Relaxed point defects in Ca3SiO (Pnma)

Each is one defect in a periodic cell, named by the atoms that it adds and removes. Nearby atoms may have rearranged, and its site needn't be the most stable one. Unless it was free, the lattice is the bulk crystal's, which may come from another functional.

One interstitial As atom (AsCa48O16Si16, charge -1), relaxed in r2SCAN:
81
Lattice="-13.2755 0 0 -6.6377 9.3962 6.6563 -6.6377 9.3962 -6.6563" pbc="T T T"
Ca -11.623 9.624 -5.007
Ca -8.26 9.621 -5.018
Ca -18.285 9.004 -4.94
Ca -14.868 8.997 -4.945
Ca -16.575 11.751 -3.854
Ca -9.937 7.068 -3.654
Si -19.869 11.724 -3.353
Si -13.282 11.729 -3.352
Si -13.254 7.031 -3.328
Si -6.614 7.027 -3.33
O -16.573 9.328 -3.308
O -9.936 9.405 -3.349
O -16.574 14.138 -3.281
O -9.937 14.053 -3.344
Ca -9.935 11.727 -3.079
Ca -16.573 6.994 -3.012
Ca -11.639 5.047 -1.709
Ca -8.234 5.05 -1.707
Ca -11.598 9.212 -1.668
Ca -8.262 9.207 -1.681
Ca -18.209 9.624 -1.682
Ca -14.929 9.622 -1.69
Ca -18.219 13.845 -1.683
Ca -14.932 13.844 -1.68
Ca -21.547 14.246 -1.671
Ca -11.604 14.242 -1.671
Ca -14.898 4.447 -1.648
Ca -4.978 4.444 -1.649
As -9.935 1.13 -0.002
Ca -12.732 2.349 -0.004
Si -3.298 2.335 0
Ca -7.143 2.35 -0.003
Si -9.937 3.478 0
O -13.302 4.745 -0.001
O -6.57 4.746 0
Si -16.573 7.039 -0.004
Ca -13.573 7.067 0.002
Ca -6.292 7.067 0.004
Si -9.935 7.16 -0.002
O -19.876 9.403 -0.002
O -13.271 9.404 -0.001
Ca -20.147 11.727 -0.006
Si -16.574 11.731 0.001
Ca -13.005 11.728 -0.002
Si -9.937 11.712 0.003
O -19.881 14.054 -0.002
O -13.269 14.054 -0.001
Si -23.212 16.268 0
Ca -19.575 16.393 0.002
Si -16.574 16.437 -0.005
Ca -13.571 16.392 0.002
O -19.873 18.724 0
O -13.275 18.722 -0.001
Ca -14.897 4.447 1.646
Ca -4.975 4.444 1.647
Ca -11.639 5.047 1.707
Ca -8.232 5.049 1.708
Ca -11.609 9.21 1.676
Ca -8.273 9.21 1.666
Ca -18.219 9.621 1.689
Ca -14.938 9.622 1.68
Ca -18.218 13.843 1.678
Ca -14.932 13.844 1.679
Ca -21.546 14.247 1.67
Ca -11.604 14.246 1.669
Ca -16.572 6.994 3.005
Ca -9.939 11.727 3.082
Si -13.255 7.029 3.332
Si -6.613 7.031 3.332
O -16.574 9.327 3.305
O -9.936 9.405 3.346
Si -19.868 11.729 3.347
Si -13.286 11.725 3.347
O -16.574 14.139 3.278
O -9.938 14.053 3.343
Ca -9.935 7.068 3.645
Ca -16.577 11.75 3.853
Ca -18.278 8.998 4.945
Ca -14.863 9.004 4.939
Ca -11.614 9.624 5.016
Ca -8.251 9.621 5.006
